Crystal record: Rb2LiMnH6 (P-3m1)

This crystal was derived from Cs2LiMnH6 (P-3m1; itself a constructed crystal) by replacing Cs by Rb.

Structure relaxed by PBEsol in the program VASP. Also run on that structure: G0W0@r2SCAN (VASP). Relaxed separately: the machine-learned potential PET-OMat-S.

Computing times, on virtual CPUs of a shared AMD EPYC server
Method | k-points | One run
PBEsol (VASP) | 7×7×7 | not given
r2SCAN+rVV10 (our DFT code) | 7×7×7 | 60 s on 2 CPUs
MS-B86bl (VASP) | 7×7×7 | not given
CAM-B3LYP (our DFT code) | 4×4×4 | 43 s on 2 CPUs
HSE06 (our DFT code) | 7×7×7 | 35 s on 8 CPUs
G0W0@r2SCAN (VASP) | 4×4×4 | not given
evGW0@r2SCAN (VASP) | 2×2×2 | not given
PET-OMat-S | n/a | under 1 s on 1 CPU
PBEsol+DMFT (w2dynamics) | 8×6×6 | not given
One run is the wall time to compute the 10-atom cell from scratch, at fixed geometry with those k-points, plus any analysis of its bands, orbitals and charges, which differs between methods. DMFT's k-points and times are for primitive cells, which can have fewer atoms, and one run covers its bands and all the iterations of its loop.

The G0W0@r2SCAN gap is rough, as its basis and k-mesh aren't fully converged. The formation energy's elemental references include antiferromagnetic fcc Mn. Bulk Rb2LiMnH6 was computed with parallel spins. At its relaxed geometry under PBEsol, the lower of two antiparallel starts ends within 15 meV per magnetic atom, so the true order is left open.

data_Rb2LiMnH6
_symmetry_space_group_name_H-M 'P-3m1'
_symmetry_Int_Tables_number 164
_cell_length_a 5.835
_cell_length_b 5.835
_cell_length_c 4.869
_cell_angle_alpha 90
_cell_angle_beta 90
_cell_angle_gamma 120
loop_
_atom_site_label
_atom_site_fract_x
_atom_site_fract_y
_atom_site_fract_z
H1 0.2628 0.1314 0.2947
Li1 0 0 0
Mn1 0 0 0.5
Rb1 0.3333 0.6667 0.2557

At 0 K, PBEsol finds no imaginary vibration at the zone centre, though PET-OMat-S finds a vibration that is very soft or unstable.

Property | PBEsol | G0W0@r2SCAN | PET-OMat-S
Band gap (eV) | 0.13 | 2.51 | n/a
Formation energy (eV/atom) | −0.224 | n/a | −0.221
Spin moment per atom (μB) | 0.20 | n/a | n/a
Volume per atom (Å³) | 14.36 | n/a | 15.13

The PBEsol gap is so narrow that the bands may be crossed or inverted. CAM-B3LYP typically makes a semiconductor's gap 2.5 eV too wide. The hybrid CAM-B3LYP in our DFT code disagrees on the band gap, giving 6.39 eV. Dynamical mean-field theory (PBEsol+DMFT in w2dynamics; U = 6 eV and J = 0.76 eV on Mn d) describes the paramagnet at 600 K. Such results depend on U and J, and a gap is typically 0.6 eV off. The paramagnet is an insulator, whose states are 96% Mn d just below the gap and 83% just above. It has a gap of about 0.9 eV and unscreened d moments of up to 2.2 μB.